Relaxed crystal structures

Nd3AgSiS7 (P63), relaxed in r2SCAN:
{"group": "P6_3", "cell": {"a": 10.325, "c": 5.754}, "sites": [["Ag", "2a", 0, 0, 0], ["Nd", "6c", 0.1229, 0.3597, 0.4602], ["Si", "2b", "1/3", "2/3", 0.8708], ["S", "2b", "1/3", "2/3", 0.2358], ["S", "6c", 0.0901, 0.2673, 0.9739], ["S", "6c", 0.1162, 0.5913, 0.727]]}

Dy3CuSiS7 (P63), relaxed in r2SCAN:
{"group": "P6_3", "cell": {"a": 9.854, "c": 5.699}, "sites": [["Dy", "6c", 0.1298, 0.3575, 0], ["Cu", "2a", 0, 0, 0.4529], ["Si", "2b", "1/3", "2/3", 0.5889], ["S", "2b", "1/3", "2/3", 0.2206], ["S", "6c", 0.095, 0.2571, 0.4694], ["S", "6c", 0.1067, 0.5829, 0.7374]]}

Y3CuGeSe7 (P63), relaxed in r2SCAN:
{"group": "P6_3", "cell": {"a": 10.272, "c": 6.175}, "sites": [["Y", "6c", 0.1394, 0.3572, 0], ["Cu", "2a", 0, 0, 0.4293], ["Ge", "2b", "1/3", "2/3", 0.5833], ["Se", "2b", "1/3", "2/3", 0.2034], ["Se", "6c", 0.094, 0.5733, 0.7461], ["Se", "6c", 0.1054, 0.2612, 0.4494]]}

Nd3AgSiSe7 (P63), relaxed in r2SCAN:
{"group": "P6_3", "cell": {"a": 10.741, "c": 6.037}, "sites": [["Ag", "2a", 0, 0, 0], ["Nd", "6c", 0.1259, 0.3578, 0.041], ["Si", "2b", "1/3", "2/3", 0.632], ["Se", "2b", "1/3", "2/3", 0.2598], ["Se", "6c", 0.0943, 0.2692, 0.525], ["Se", "6c", 0.1099, 0.587, 0.7807]]}

Nd3CuGeS7 (P63), relaxed in r2SCAN:
{"group": "P6_3", "cell": {"a": 10.187, "c": 5.856}, "sites": [["Nd", "6c", 0.1279, 0.3567, 0], ["Cu", "2a", 0, 0, 0.4684], ["Ge", "2b", "1/3", "2/3", 0.5831], ["S", "2b", "1/3", "2/3", 0.2101], ["S", "6c", 0.0907, 0.2514, 0.4794], ["S", "6c", 0.1047, 0.5834, 0.7349]]}

Nd3AgGeSe7 (P63), relaxed in r2SCAN:
{"group": "P6_3", "cell": {"a": 10.738, "c": 6.1}, "sites": [["Ag", "2a", 0, 0, 0], ["Nd", "6c", 0.1285, 0.3576, 0.4533], ["Ge", "2b", "1/3", "2/3", 0.8661], ["Se", "2b", "1/3", "2/3", 0.2476], ["Se", "6c", 0.0981, 0.2702, 0.9727], ["Se", "6c", 0.1026, 0.5831, 0.7075]]}
